Relaxed structures from a DFT study of these cases:
- a layer of atomic F on the Al-terminated θ-CuAl2(001) surface; 9.6 F atoms/nm²
- subsurface interstitial F under the Al-terminated θ-CuAl2(001) surface
- inward diffusion of F at the Al-terminated θ-CuAl2(001) surface
- outward diffusion of F at the Al-terminated θ-CuAl2(001) surface
- the transition state for diffusion of F into the Al-terminated θ-CuAl2(001) surface

They can include metastable forms, forms that only their symmetry keeps from distorting, and reference structures, such as a clean host or a free molecule. Many lattices were held, and may come from another functional. Learned potentials proposed many of the starting structures, and made any amorphous part.

A slab (48 Al, 20 Cu and 7 F atoms), relaxed in rev-vdW-DF2 with the first 24 atoms held:
75
Lattice="8.5418 0 0 0 8.5418 0 0 0 25.7" pbc="T T F"
Al 2.135 0.783 5.5
Al 5.054 2.135 5.5
Al 7.758 2.135 5.5
Al 2.135 3.488 5.5
Al 6.406 5.054 5.5
Al 0.783 6.406 5.5
Al 3.488 6.406 5.5
Al 6.406 7.758 5.5
Cu 0 0 6.717
Cu 4.271 0 6.717
Cu 0 4.271 6.717
Cu 4.271 4.271 6.717
Al 6.406 0.783 7.934
Al 0.783 2.135 7.934
Al 3.488 2.135 7.934
Al 6.406 3.488 7.934
Al 2.135 5.054 7.934
Al 5.054 6.406 7.934
Al 7.758 6.406 7.934
Al 2.135 7.758 7.934
Cu 0 0 9.15
Cu 4.271 0 9.15
Cu 0 4.271 9.15
Cu 4.271 4.271 9.15
Al 7.756 2.132 10.326
Al 0.781 6.4 10.341
Al 6.403 7.761 10.336
Al 2.134 0.762 10.355
Al 5.045 2.146 10.352
Al 2.146 3.502 10.367
Al 6.396 5.031 10.384
Al 3.495 6.394 10.352
Cu 8.535 8.531 11.526
Cu 0.004 4.27 11.556
Cu 4.267 4.276 11.614
Cu 4.269 8.538 11.561
Al 6.407 0.796 12.737
Al 0.773 2.14 12.713
Al 3.509 2.169 12.788
Al 6.391 3.48 12.816
Al 2.148 5.047 12.826
Al 5.039 6.402 12.82
Al 7.742 6.399 12.758
Al 2.132 7.718 12.752
Cu 8.536 8.526 13.913
Cu 4.264 0.019 13.959
Cu 8.532 4.261 13.971
Cu 4.266 4.277 14.117
Al 2.114 1.016 14.954
Al 7.704 2.133 15.076
Al 0.879 6.403 15.078
Al 6.392 5.126 15.151
Al 6.345 7.916 15.232
Al 5.049 2.172 15.282
Al 2.169 3.748 15.394
Al 3.609 6.381 15.363
Cu 4.161 0.066 16.347
Cu 8.53 0.058 16.321
Cu 8.495 4.299 16.423
Cu 4.397 4.269 16.706
Al 7.602 6.512 17.2
Al 2.049 7.884 17.237
Al 0.887 2.15 17.328
Al 3.417 2.09 17.615
Al 6.61 3.349 17.624
Al 5.471 0.337 18.278
Al 2.785 4.932 18.43
F 6.666 1.687 18.534
Al 5.57 5.804 18.62
F 2.056 6.621 18.551
F 4.268 1.446 19.168
F 6.369 4.236 19.261
F 1.762 4.1 19.488
F 5.571 7.6 19.518
F 4.097 5.499 19.628

A slab (48 Al, 20 Cu and 7 F atoms), relaxed in rev-vdW-DF2 with the first 24 atoms held:
75
Lattice="8.5418 0 0 0 8.5418 0 0 0 25.7" pbc="T T F"
Al 2.135 0.783 5.5
Al 5.054 2.135 5.5
Al 7.758 2.135 5.5
Al 2.135 3.488 5.5
Al 6.406 5.054 5.5
Al 0.783 6.406 5.5
Al 3.488 6.406 5.5
Al 6.406 7.758 5.5
Cu 0 0 6.717
Cu 4.271 0 6.717
Cu 0 4.271 6.717
Cu 4.271 4.271 6.717
Al 6.406 0.783 7.934
Al 0.783 2.135 7.934
Al 3.488 2.135 7.934
Al 6.406 3.488 7.934
Al 2.135 5.054 7.934
Al 5.054 6.406 7.934
Al 7.758 6.406 7.934
Al 2.135 7.758 7.934
Cu 0 0 9.15
Cu 4.271 0 9.15
Cu 0 4.271 9.15
Cu 4.271 4.271 9.15
Al 2.13 0.784 10.334
Al 6.406 7.756 10.326
Al 5.031 2.144 10.367
Al 7.777 2.14 10.362
Al 2.133 3.504 10.371
Al 6.408 5.046 10.364
Al 0.754 6.396 10.375
Al 3.502 6.398 10.352
Cu 4.269 0 11.523
Cu 0.002 8.536 11.549
Cu 0.004 4.267 11.607
Cu 4.27 4.268 11.588
Al 6.419 0.765 12.729
Al 2.14 7.745 12.734
Al 0.775 2.132 12.785
Al 3.462 2.144 12.778
Al 6.425 3.498 12.813
Al 2.144 5.043 12.843
Al 5.066 6.397 12.753
Al 7.748 6.389 12.809
Cu 4.266 0.001 13.907
Cu 4.288 4.262 14.047
Cu 8.539 8.526 13.964
Cu 0.01 4.252 14.083
Al 5.24 2.132 15.012
Al 2.132 0.845 15.07
Al 6.411 7.667 15.092
Al 0.812 6.374 15.181
Al 3.587 6.385 15.194
Al 7.969 2.14 15.329
Al 2.145 3.533 15.304
Al 6.422 5.009 15.326
Cu 4.323 8.534 16.31
Cu 0.014 8.469 16.404
Cu 4.299 4.245 16.563
Cu 0.023 4.329 16.627
Al 6.418 0.825 17.32
Al 3.583 2.016 17.287
Al 2.219 7.712 17.3
Al 6.466 3.348 17.631
Al 2.237 5.19 17.642
Al 8.079 6.56 17.847
F 6.274 6.68 18.358
F 2.206 1.9 18.512
Al 4.932 5.52 18.546
Al 0.744 3.017 18.564
F 6.032 4.235 19.215
F 1.863 4.282 19.224
F 0.067 6.441 19.45
F 8.346 2.366 19.784
F 4.025 6.12 19.819

A slab (48 Al, 20 Cu and 7 F atoms), relaxed in rev-vdW-DF2 with the first 24 atoms held:
75
Lattice="8.5418 0 0 0 8.5418 0 0 0 25.7" pbc="T T F"
Al 2.135 0.783 5.5
Al 5.054 2.135 5.5
Al 7.758 2.135 5.5
Al 2.135 3.488 5.5
Al 6.406 5.054 5.5
Al 0.783 6.406 5.5
Al 3.488 6.406 5.5
Al 6.406 7.758 5.5
Cu 0 0 6.717
Cu 4.271 0 6.717
Cu 0 4.271 6.717
Cu 4.271 4.271 6.717
Al 6.406 0.783 7.934
Al 0.783 2.135 7.934
Al 3.488 2.135 7.934
Al 6.406 3.488 7.934
Al 2.135 5.054 7.934
Al 5.054 6.406 7.934
Al 7.758 6.406 7.934
Al 2.135 7.758 7.934
Cu 0 0 9.15
Cu 4.271 0 9.15
Cu 0 4.271 9.15
Cu 4.271 4.271 9.15
Al 2.142 0.789 10.329
Al 7.757 2.152 10.336
Al 3.489 6.405 10.349
Al 6.393 7.768 10.35
Al 5.04 2.139 10.365
Al 2.135 3.511 10.363
Al 6.408 5.049 10.367
Al 0.766 6.401 10.352
Cu 8.534 0.015 11.513
Cu 4.275 4.278 11.603
Cu 8.539 4.274 11.586
Cu 4.263 8.535 11.564
Al 6.386 0.814 12.732
Al 2.135 7.733 12.728
Al 3.482 2.146 12.776
Al 0.795 2.161 12.755
Al 6.415 3.508 12.829
Al 2.145 5.054 12.828
Al 5.035 6.401 12.807
Al 7.758 6.391 12.763
Cu 8.528 0.007 13.866
Cu 0.022 4.285 14.035
Cu 4.238 8.529 13.999
Cu 4.257 4.289 14.061
Al 2.12 0.889 15.011
Al 6.382 7.678 14.998
Al 5.096 2.12 15.098
Al 0.932 6.431 15.112
Al 7.85 2.212 15.243
Al 6.413 4.969 15.303
Al 2.149 3.561 15.379
Al 3.62 6.393 15.391
Cu 0.051 0.032 16.222
Cu 4.249 0.06 16.489
Cu 4.324 4.165 16.537
Cu 0.066 4.408 16.508
Al 6.541 0.742 17.274
Al 7.652 6.628 17.251
Al 2.055 8.45 17.547
Al 4.375 2.08 17.889
Al 6.755 3.394 17.916
Al 2.595 5.346 17.925
Al 5.355 5.902 18.062
Al 0.924 2.956 18.202
F 1.789 6.929 18.55
F 1.576 1.338 18.682
F 1.898 4.167 19.158
F 6.125 4.578 19.163
F 3.921 5.942 19.155
F 8.049 2.866 19.28
F 3.962 2.162 19.529

A slab (48 Al, 20 Cu and 7 F atoms), relaxed in rev-vdW-DF2 with the first 24 atoms held:
75
Lattice="8.5418 0 0 0 8.5418 0 0 0 25.7" pbc="T T F"
Al 2.135 0.783 5.5
Al 5.054 2.135 5.5
Al 7.758 2.135 5.5
Al 2.135 3.488 5.5
Al 6.406 5.054 5.5
Al 0.783 6.406 5.5
Al 3.488 6.406 5.5
Al 6.406 7.758 5.5
Cu 0 0 6.717
Cu 4.271 0 6.717
Cu 0 4.271 6.717
Cu 4.271 4.271 6.717
Al 6.406 0.783 7.934
Al 0.783 2.135 7.934
Al 3.488 2.135 7.934
Al 6.406 3.488 7.934
Al 2.135 5.054 7.934
Al 5.054 6.406 7.934
Al 7.758 6.406 7.934
Al 2.135 7.758 7.934
Cu 0 0 9.15
Cu 4.271 0 9.15
Cu 0 4.271 9.15
Cu 4.271 4.271 9.15
Al 7.759 2.131 10.338
Al 3.479 6.402 10.328
Al 6.403 7.762 10.347
Al 2.128 0.759 10.362
Al 5.042 2.143 10.355
Al 2.137 3.5 10.354
Al 6.398 5.038 10.363
Al 0.772 6.406 10.351
Cu 8.532 8.536 11.55
Cu 0.001 4.272 11.563
Cu 4.258 4.282 11.581
Cu 4.262 8.537 11.559
Al 0.759 2.137 12.743
Al 6.401 0.8 12.753
Al 3.484 2.162 12.762
Al 6.388 3.486 12.772
Al 2.131 5.07 12.798
Al 5.028 6.408 12.789
Al 7.751 6.408 12.779
Al 2.121 7.721 12.771
Cu 4.251 0.005 13.965
Cu 4.244 4.294 14.033
Cu 8.522 4.271 13.979
Cu 8.523 8.527 13.968
Al 2.103 0.961 14.974
Al 7.699 2.125 15.109
Al 6.373 5.071 15.148
Al 0.835 6.409 15.149
Al 5.062 2.161 15.15
Al 6.362 7.799 15.164
Al 2.13 3.706 15.328
Al 3.571 6.392 15.363
Cu 4.246 0.077 16.395
Cu 8.457 0.054 16.444
Cu 8.437 4.233 16.419
Cu 4.348 4.24 16.517
Al 7.657 6.413 17.281
Al 2.084 7.901 17.274
Al 3.369 2.128 17.419
Al 0.808 2.153 17.393
Al 6.276 0.409 17.729
Al 6.435 3.759 17.754
F 6.403 2.072 18.48
Al 3.409 5.22 18.489
F 2.216 6.622 18.571
F 6.402 4.434 19.423
F 6.081 8.236 19.367
F 4.573 6.161 19.506
F 2.713 4.133 19.575
Al 6.38 6.357 19.565
F 6.998 6.435 21.112

A slab (48 Al, 20 Cu and 7 F atoms), relaxed in rev-vdW-DF2 with the first 24 atoms held:
75
Lattice="8.5418 0 0 0 8.5418 0 0 0 25.7" pbc="T T F"
Al 2.135 0.783 5.5
Al 5.054 2.135 5.5
Al 7.758 2.135 5.5
Al 2.135 3.488 5.5
Al 6.406 5.054 5.5
Al 0.783 6.406 5.5
Al 3.488 6.406 5.5
Al 6.406 7.758 5.5
Cu 0 0 6.717
Cu 4.271 0 6.717
Cu 0 4.271 6.717
Cu 4.271 4.271 6.717
Al 6.406 0.783 7.934
Al 0.783 2.135 7.934
Al 3.488 2.135 7.934
Al 6.406 3.488 7.934
Al 2.135 5.054 7.934
Al 5.054 6.406 7.934
Al 7.758 6.406 7.934
Al 2.135 7.758 7.934
Cu 0 0 9.15
Cu 4.271 0 9.15
Cu 0 4.271 9.15
Cu 4.271 4.271 9.15
Al 7.757 2.13 10.35
Al 2.136 3.486 10.349
Al 3.495 6.4 10.34
Al 6.404 7.758 10.338
Al 2.13 0.776 10.351
Al 5.046 2.143 10.36
Al 6.398 5.041 10.354
Al 0.774 6.405 10.353
Cu 4.274 -0.001 11.558
Cu 4.268 4.276 11.583
Cu 8.536 4.274 11.567
Cu 8.531 8.532 11.553
Al 0.769 2.139 12.74
Al 2.144 7.731 12.728
Al 6.412 0.778 12.77
Al 3.499 2.158 12.761
Al 6.398 3.508 12.791
Al 2.15 5.049 12.769
Al 5.03 6.406 12.805
Al 7.711 6.406 12.797
Cu 4.279 0.004 13.965
Cu 4.266 4.293 14.038
Cu 8.538 4.288 13.984
Cu 8.536 8.516 13.967
Al 2.129 0.948 14.967
Al 1.04 6.417 14.993
Al 7.743 2.125 15.101
Al 5.078 2.162 15.141
Al 2.145 3.653 15.327
Al 6.392 5.045 15.259
Al 6.394 7.788 15.259
Al 3.715 6.393 15.441
Cu 4.289 0.102 16.395
Cu 8.513 0.063 16.422
Cu 8.473 4.202 16.415
Cu 4.339 4.208 16.522
Al 8.04 6.4 17.185
Al 2.141 8.022 17.305
Al 0.755 2.149 17.488
Al 3.426 2.121 17.483
Al 6.351 0.737 17.73
Al 6.445 3.454 17.76
Al 3.332 5.236 18.421
F 2.191 6.686 18.554
F 7.864 6.408 18.993
F 6.136 8.1 19.2
F 6.336 4.538 19.302
F 4.519 6.199 19.422
F 2.635 4.218 19.573
Al 6.254 6.341 19.811
F 6.461 6.411 21.449

A slab (48 Al, 20 Cu and 7 F atoms), relaxed in rev-vdW-DF2 with the first 24 atoms held:
75
Lattice="8.5418 0 0 0 8.5418 0 0 0 25.7" pbc="T T F"
Al 2.135 0.783 5.5
Al 5.054 2.135 5.5
Al 7.758 2.135 5.5
Al 2.135 3.488 5.5
Al 6.406 5.054 5.5
Al 0.783 6.406 5.5
Al 3.488 6.406 5.5
Al 6.406 7.758 5.5
Cu 0 0 6.717
Cu 4.271 0 6.717
Cu 0 4.271 6.717
Cu 4.271 4.271 6.717
Al 6.406 0.783 7.934
Al 0.783 2.135 7.934
Al 3.488 2.135 7.934
Al 6.406 3.488 7.934
Al 2.135 5.054 7.934
Al 5.054 6.406 7.934
Al 7.758 6.406 7.934
Al 2.135 7.758 7.934
Cu 0 0 9.15
Cu 4.271 0 9.15
Cu 0 4.271 9.15
Cu 4.271 4.271 9.15
Al 7.751 2.13 10.335
Al 6.392 5.047 10.339
Al 3.488 6.406 10.348
Al 6.395 7.762 10.34
Al 2.129 0.77 10.356
Al 5.033 2.142 10.372
Al 2.134 3.494 10.351
Al 0.762 6.406 10.357
Cu 8.522 4.274 11.548
Cu 8.522 8.537 11.548
Cu 4.258 0 11.578
Cu 4.258 4.285 11.585
Al 0.771 2.138 12.723
Al 6.386 0.772 12.771
Al 3.46 2.159 12.779
Al 6.373 3.499 12.767
Al 2.125 5.066 12.776
Al 5.019 6.422 12.822
Al 7.709 6.411 12.759
Al 2.121 7.736 12.779
Cu 8.508 4.284 13.943
Cu 4.227 0.022 14.012
Cu 4.229 4.29 14.039
Cu 8.514 8.515 13.957
Al 2.068 0.956 15.048
Al 7.731 2.131 15.017
Al 0.819 6.38 15.08
Al 5.078 2.165 15.15
Al 6.345 5.081 15.182
Al 6.323 7.851 15.249
Al 2.089 3.65 15.301
Al 3.597 6.396 15.339
Cu 8.49 0.06 16.411
Cu 8.421 4.265 16.375
Cu 4.165 0.122 16.472
Cu 4.289 4.227 16.519
Al 2.034 7.636 17.181
Al 7.641 6.437 17.252
Al 3.344 2.173 17.44
Al 0.23 2.171 17.553
Al 6.298 0.792 17.744
Al 6.397 3.576 17.774
F 1.809 2.09 18.497
Al 3.532 5.204 18.557
F 2.187 6.451 18.565
F 6.321 4.462 19.349
F 6.196 8.397 19.295
F 4.62 6.345 19.429
Al 6.428 6.474 19.502
F 3.063 4.116 19.751
F 7 6.498 21.067

A slab (48 Al, 20 Cu and 7 F atoms), relaxed in rev-vdW-DF2 with the first 24 atoms held:
75
Lattice="8.5418 0 0 0 8.5418 0 0 0 25.7" pbc="T T F"
Al 2.135 0.783 5.5
Al 5.054 2.135 5.5
Al 7.758 2.135 5.5
Al 2.135 3.488 5.5
Al 6.406 5.054 5.5
Al 0.783 6.406 5.5
Al 3.488 6.406 5.5
Al 6.406 7.758 5.5
Cu 0 0 6.717
Cu 4.271 0 6.717
Cu 0 4.271 6.717
Cu 4.271 4.271 6.717
Al 6.406 0.783 7.934
Al 0.783 2.135 7.934
Al 3.488 2.135 7.934
Al 6.406 3.488 7.934
Al 2.135 5.054 7.934
Al 5.054 6.406 7.934
Al 7.758 6.406 7.934
Al 2.135 7.758 7.934
Cu 0 0 9.15
Cu 4.271 0 9.15
Cu 0 4.271 9.15
Cu 4.271 4.271 9.15
Al 7.757 2.13 10.349
Al 2.138 3.486 10.349
Al 3.496 6.401 10.346
Al 6.404 7.758 10.339
Al 2.131 0.776 10.353
Al 5.046 2.142 10.362
Al 6.399 5.04 10.352
Al 0.773 6.404 10.351
Cu 4.27 4.276 11.586
Cu 8.537 4.273 11.566
Cu 4.276 8.54 11.562
Cu 8.532 8.531 11.553
Al 0.77 2.136 12.739
Al 2.144 7.732 12.732
Al 6.41 0.776 12.774
Al 3.499 2.156 12.765
Al 6.396 3.506 12.791
Al 2.151 5.048 12.764
Al 5.028 6.408 12.818
Al 7.708 6.404 12.792
Cu 4.272 0.008 13.976
Cu 4.261 4.29 14.043
Cu 8.533 4.287 13.98
Cu 8.53 8.511 13.967
Al 2.115 0.95 14.976
Al 1.04 6.409 14.991
Al 7.743 2.122 15.097
Al 5.077 2.161 15.158
Al 2.137 3.652 15.323
Al 6.383 5.045 15.255
Al 6.383 7.794 15.264
Al 3.723 6.393 15.443
Cu 4.284 0.109 16.417
Cu 8.515 0.056 16.419
Cu 8.466 4.209 16.407
Cu 4.332 4.198 16.531
Al 8.027 6.4 17.183
Al 2.139 7.959 17.282
Al 0.677 2.146 17.522
Al 3.343 2.119 17.473
Al 6.362 0.733 17.736
Al 6.449 3.457 17.758
Al 3.34 5.204 18.45
F 2.186 6.643 18.553
F 7.865 6.405 18.992
F 6.136 8.096 19.205
F 6.338 4.535 19.305
F 4.52 6.193 19.435
F 2.654 4.196 19.617
Al 6.257 6.337 19.816
F 6.476 6.404 21.453

A slab (48 Al, 20 Cu and 7 F atoms), relaxed in rev-vdW-DF2 with the first 24 atoms held:
75
Lattice="8.5418 0 0 0 8.5418 0 0 0 25.7" pbc="T T F"
Al 2.135 0.783 5.5
Al 5.054 2.135 5.5
Al 7.758 2.135 5.5
Al 2.135 3.488 5.5
Al 6.406 5.054 5.5
Al 0.783 6.406 5.5
Al 3.488 6.406 5.5
Al 6.406 7.758 5.5
Cu 0 0 6.717
Cu 4.271 0 6.717
Cu 0 4.271 6.717
Cu 4.271 4.271 6.717
Al 6.406 0.783 7.934
Al 0.783 2.135 7.934
Al 3.488 2.135 7.934
Al 6.406 3.488 7.934
Al 2.135 5.054 7.934
Al 5.054 6.406 7.934
Al 7.758 6.406 7.934
Al 2.135 7.758 7.934
Cu 0 0 9.15
Cu 4.271 0 9.15
Cu 0 4.271 9.15
Cu 4.271 4.271 9.15
Al 7.753 2.132 10.344
Al 6.396 7.766 10.34
Al 2.135 0.772 10.365
Al 5.031 2.146 10.374
Al 2.141 3.498 10.362
Al 6.393 5.038 10.352
Al 0.778 6.404 10.357
Al 3.502 6.409 10.355
Cu 8.527 0.001 11.539
Cu 4.27 0.01 11.578
Cu 4.263 4.278 11.589
Cu 8.535 4.262 11.555
Al 0.779 2.129 12.734
Al 7.703 6.41 12.706
Al 2.126 7.732 12.732
Al 6.395 0.777 12.763
Al 3.512 2.156 12.8
Al 6.387 3.496 12.774
Al 2.134 5.085 12.755
Al 4.988 6.411 12.814
Cu 8.53 8.523 13.943
Cu 0.015 4.281 13.96
Cu 4.249 8.531 14.019
Cu 4.225 4.32 14.058
Al 2.103 0.828 15.047
Al 7.766 2.123 15.071
Al 6.4 5.068 15.127
Al 0.53 6.424 15.126
Al 5.095 2.212 15.168
Al 2.116 3.498 15.222
Al 6.387 7.934 15.258
Al 4.02 6.475 15.608
F 2.194 6.312 15.825
Cu 8.514 0.047 16.446
Cu 8.409 4.237 16.398
Cu 4.268 0.251 16.483
Cu 4.416 4.258 16.553
Al 7.564 6.417 17.291
Al 3.318 2.337 17.51
Al 0.524 2.198 17.562
Al 2.109 8.463 17.635
Al 6.391 0.78 17.809
Al 6.478 3.497 17.856
Al 3.455 5.468 18.433
F 2.295 6.919 18.59
F 6.198 8.356 19.337
F 2.618 4.357 19.405
F 6.375 4.414 19.415
F 4.609 6.267 19.557
Al 6.416 6.411 19.564
F 6.988 6.463 21.128

A slab (48 Al, 20 Cu and 7 F atoms), relaxed in rev-vdW-DF2 with the first 24 atoms held:
75
Lattice="8.5418 0 0 0 8.5418 0 0 0 25.7" pbc="T T F"
Al 2.135 0.783 5.5
Al 5.054 2.135 5.5
Al 7.758 2.135 5.5
Al 2.135 3.488 5.5
Al 6.406 5.054 5.5
Al 0.783 6.406 5.5
Al 3.488 6.406 5.5
Al 6.406 7.758 5.5
Cu 0 0 6.717
Cu 4.271 0 6.717
Cu 0 4.271 6.717
Cu 4.271 4.271 6.717
Al 6.406 0.783 7.934
Al 0.783 2.135 7.934
Al 3.488 2.135 7.934
Al 6.406 3.488 7.934
Al 2.135 5.054 7.934
Al 5.054 6.406 7.934
Al 7.758 6.406 7.934
Al 2.135 7.758 7.934
Cu 0 0 9.15
Cu 4.271 0 9.15
Cu 0 4.271 9.15
Cu 4.271 4.271 9.15
Al 5.049 2.134 10.343
Al 2.131 3.488 10.338
Al 6.407 5.045 10.334
Al 3.491 6.415 10.334
Al 2.133 0.773 10.368
Al 7.759 2.128 10.368
Al 0.766 6.408 10.354
Al 6.403 7.766 10.354
Cu 4.266 4.277 11.544
Cu 4.274 0.011 11.572
Cu 8.538 4.27 11.551
Cu 8.535 8.536 11.57
Al 2.124 5.077 12.745
Al 6.409 0.77 12.819
Al 0.765 2.132 12.781
Al 3.463 2.144 12.751
Al 6.398 3.495 12.764
Al 5.037 6.434 12.77
Al 7.72 6.41 12.78
Al 2.139 7.749 12.807
Cu 4.243 4.281 13.934
Cu 4.25 0.039 14.018
Cu 8.512 4.301 13.956
Cu 8.529 8.494 14.009
Al 2.072 0.934 15.111
Al 7.822 2.119 15.11
Al 5.128 2.174 15.103
Al 2.084 3.654 15.248
Al 6.364 5.141 15.164
Al 0.784 6.376 15.176
Al 3.574 6.433 15.183
Al 6.35 7.874 15.33
Cu 4.281 4.21 16.33
Cu 8.426 4.298 16.408
Cu 4.132 0.337 16.511
Cu 0.024 8.483 16.533
Al 2.23 7.493 17.308
Al 6.408 3.416 17.502
Al 0.461 2.149 17.601
Al 6.409 0.796 17.7
Al 3.091 2.513 17.706
Al 7.979 6.34 17.694
F 5.222 6.496 18.111
F 2.677 6.229 18.603
Al 4.189 5.128 18.749
F 5.83 4.153 19.07
F 3.29 3.654 19.293
F 6.05 0.043 19.361
Al 6.336 6.812 19.726
F 4.746 5.98 20.298
F 7.088 6.871 21.223

A slab (48 Al, 20 Cu and 7 F atoms), relaxed in rev-vdW-DF2 with the first 24 atoms held:
75
Lattice="8.5418 0 0 0 8.5418 0 0 0 25.7" pbc="T T F"
Al 2.135 0.783 5.5
Al 5.054 2.135 5.5
Al 7.758 2.135 5.5
Al 2.135 3.488 5.5
Al 6.406 5.054 5.5
Al 0.783 6.406 5.5
Al 3.488 6.406 5.5
Al 6.406 7.758 5.5
Cu 0 0 6.717
Cu 4.271 0 6.717
Cu 0 4.271 6.717
Cu 4.271 4.271 6.717
Al 6.406 0.783 7.934
Al 0.783 2.135 7.934
Al 3.488 2.135 7.934
Al 6.406 3.488 7.934
Al 2.135 5.054 7.934
Al 5.054 6.406 7.934
Al 7.758 6.406 7.934
Al 2.135 7.758 7.934
Cu 0 0 9.15
Cu 4.271 0 9.15
Cu 0 4.271 9.15
Cu 4.271 4.271 9.15
Al 5.046 2.146 10.344
Al 7.756 2.135 10.339
Al 2.135 3.505 10.348
Al 3.49 6.403 10.34
Al 6.405 7.764 10.348
Al 2.134 0.782 10.361
Al 6.395 5.035 10.355
Al 0.763 6.401 10.362
Cu 4.267 4.277 11.59
Cu 8.525 4.267 11.561
Cu 4.274 8.54 11.555
Cu 8.531 8.536 11.552
Al 0.728 2.128 12.744
Al 3.501 2.145 12.743
Al 2.125 5.083 12.75
Al 2.141 7.72 12.744
Al 6.412 0.81 12.775
Al 6.376 3.515 12.82
Al 5.04 6.406 12.791
Al 7.718 6.407 12.775
Cu 4.321 0.015 13.964
Cu 8.501 4.291 13.984
Cu 8.494 8.517 13.961
Cu 4.243 4.32 14.065
Al 2.135 0.687 15.016
Al 2.056 3.339 14.96
Al 7.727 2.141 15.138
Al 5.012 2.195 15.15
Al 0.848 6.428 15.126
Al 6.389 5.046 15.254
Al 3.571 6.496 15.314
Al 6.401 7.753 15.306
Cu 4.298 0.119 16.423
Cu 8.531 0.059 16.429
Cu 0.252 4.303 16.441
Cu 3.649 4.322 16.494
F 6.002 4.388 17.061
Al 7.948 6.448 17.427
Al 0.811 2.137 17.474
Al 2.143 8.223 17.523
Al 3.496 2.139 17.571
Al 6.369 0.78 17.765
Al 7.043 3.361 18.17
Al 3.229 5.312 18.622
F 2.286 6.908 18.763
F 6.147 8.289 19.247
F 4.718 6.056 19.335
F 6.675 4.374 19.576
Al 6.496 6.393 19.56
F 2.503 4.447 19.866
F 6.849 6.555 21.182

A slab (48 Al, 20 Cu and 7 F atoms), relaxed in rev-vdW-DF2 with the first 24 atoms held:
75
Lattice="8.5418 0 0 0 8.5418 0 0 0 25.7" pbc="T T F"
Al 2.135 0.783 5.5
Al 5.054 2.135 5.5
Al 7.758 2.135 5.5
Al 2.135 3.488 5.5
Al 6.406 5.054 5.5
Al 0.783 6.406 5.5
Al 3.488 6.406 5.5
Al 6.406 7.758 5.5
Cu 0 0 6.717
Cu 4.271 0 6.717
Cu 0 4.271 6.717
Cu 4.271 4.271 6.717
Al 6.406 0.783 7.934
Al 0.783 2.135 7.934
Al 3.488 2.135 7.934
Al 6.406 3.488 7.934
Al 2.135 5.054 7.934
Al 5.054 6.406 7.934
Al 7.758 6.406 7.934
Al 2.135 7.758 7.934
Cu 0 0 9.15
Cu 4.271 0 9.15
Cu 0 4.271 9.15
Cu 4.271 4.271 9.15
Al 3.486 6.399 10.344
Al 6.404 7.761 10.348
Al 2.133 0.769 10.36
Al 5.039 2.141 10.367
Al 7.773 2.13 10.357
Al 2.133 3.51 10.363
Al 6.4 5.038 10.364
Al 0.771 6.398 10.365
Cu 4.276 4.281 11.589
Cu 8.52 4.272 11.569
Cu 4.285 8.523 11.564
Cu 8.524 8.522 11.554
Al 0.787 2.125 12.726
Al 3.473 2.137 12.745
Al 2.13 7.711 12.71
Al 6.408 0.777 12.783
Al 6.393 3.499 12.812
Al 2.127 5.03 12.806
Al 5.037 6.397 12.819
Al 7.767 6.392 12.83
Cu 0.004 4.254 14.008
Cu 4.264 8.536 13.982
Cu 8.531 8.529 13.98
Cu 4.234 4.296 14.053
Al 7.746 2.118 15.11
Al 5.067 2.176 15.124
Al 2.127 0.352 15.18
Al 6.377 5.043 15.2
Al 6.381 7.797 15.214
Al 0.778 6.405 15.253
Al 3.581 6.413 15.42
F 2.126 2.148 15.54
Al 2.118 3.966 15.49
Cu 8.493 0.041 16.499
Cu 4.32 0.119 16.453
Cu 8.398 4.222 16.491
Cu 4.344 4.293 16.574
Al 7.56 6.413 17.321
Al 2.125 0.255 17.845
Al 6.378 0.681 17.84
Al 0.224 2.175 17.801
Al 3.997 2.197 17.806
Al 6.399 3.565 17.922
Al 3.26 5.627 18.339
F 2.279 7.185 18.656
F 2.328 4.597 19.296
F 6.158 8.321 19.402
F 6.327 4.439 19.499
F 4.532 6.264 19.461
Al 6.339 6.392 19.6
F 6.853 6.461 21.185

A slab (48 Al, 20 Cu and 7 F atoms), relaxed in rev-vdW-DF2 with the first 24 atoms held:
75
Lattice="8.5418 0 0 0 8.5418 0 0 0 25.7" pbc="T T F"
Al 2.135 0.783 5.5
Al 5.054 2.135 5.5
Al 7.758 2.135 5.5
Al 2.135 3.488 5.5
Al 6.406 5.054 5.5
Al 0.783 6.406 5.5
Al 3.488 6.406 5.5
Al 6.406 7.758 5.5
Cu 0 0 6.717
Cu 4.271 0 6.717
Cu 0 4.271 6.717
Cu 4.271 4.271 6.717
Al 6.406 0.783 7.934
Al 0.783 2.135 7.934
Al 3.488 2.135 7.934
Al 6.406 3.488 7.934
Al 2.135 5.054 7.934
Al 5.054 6.406 7.934
Al 7.758 6.406 7.934
Al 2.135 7.758 7.934
Cu 0 0 9.15
Cu 4.271 0 9.15
Cu 0 4.271 9.15
Cu 4.271 4.271 9.15
Al 6.398 5.033 10.328
Al 0.782 6.404 10.311
Al 3.515 6.404 10.329
Al 6.399 7.767 10.319
Al 2.13 0.766 10.382
Al 5.024 2.142 10.39
Al 7.77 2.129 10.36
Al 2.137 3.497 10.379
Cu 4.275 0.012 11.6
Cu 8.512 0.002 11.573
Cu 4.274 4.27 11.619
Cu 8.52 4.253 11.584
Al 6.386 0.807 12.838
Al 0.744 2.131 12.788
Al 3.492 2.158 12.835
Al 2.119 5.025 12.83
Al 8.142 6.399 12.78
Al 2.115 7.766 12.815
Al 6.378 3.472 12.859
Al 4.575 6.416 12.871
F 6.369 6.41 13.177
Cu 8.508 4.262 14.042
Cu 8.506 8.527 14.029
Cu 4.232 0.032 14.078
Cu 4.223 4.275 14.128
Al 2.066 0.935 15.087
Al 7.734 2.124 15.165
Al 5.02 2.16 15.277
Al 0.854 6.385 15.257
Al 2.093 3.636 15.365
Al 6.325 4.887 15.43
Al 6.307 7.951 15.447
Al 3.653 6.398 15.529
Cu 8.494 0.031 16.499
Cu 8.466 4.239 16.504
Cu 4.194 0.156 16.565
Cu 4.254 4.168 16.647
Al 7.639 6.406 17.358
Al 2.075 7.858 17.382
Al 3.148 2.148 17.588
Al 0.49 2.13 17.672
Al 6.352 0.776 17.892
Al 6.444 3.47 17.899
Al 3.405 5.205 18.627
F 2.179 6.583 18.684
F 6.351 4.397 19.446
F 6.166 8.33 19.397
F 4.589 6.231 19.526
Al 6.397 6.389 19.599
F 2.774 4.145 19.776
F 6.939 6.432 21.175
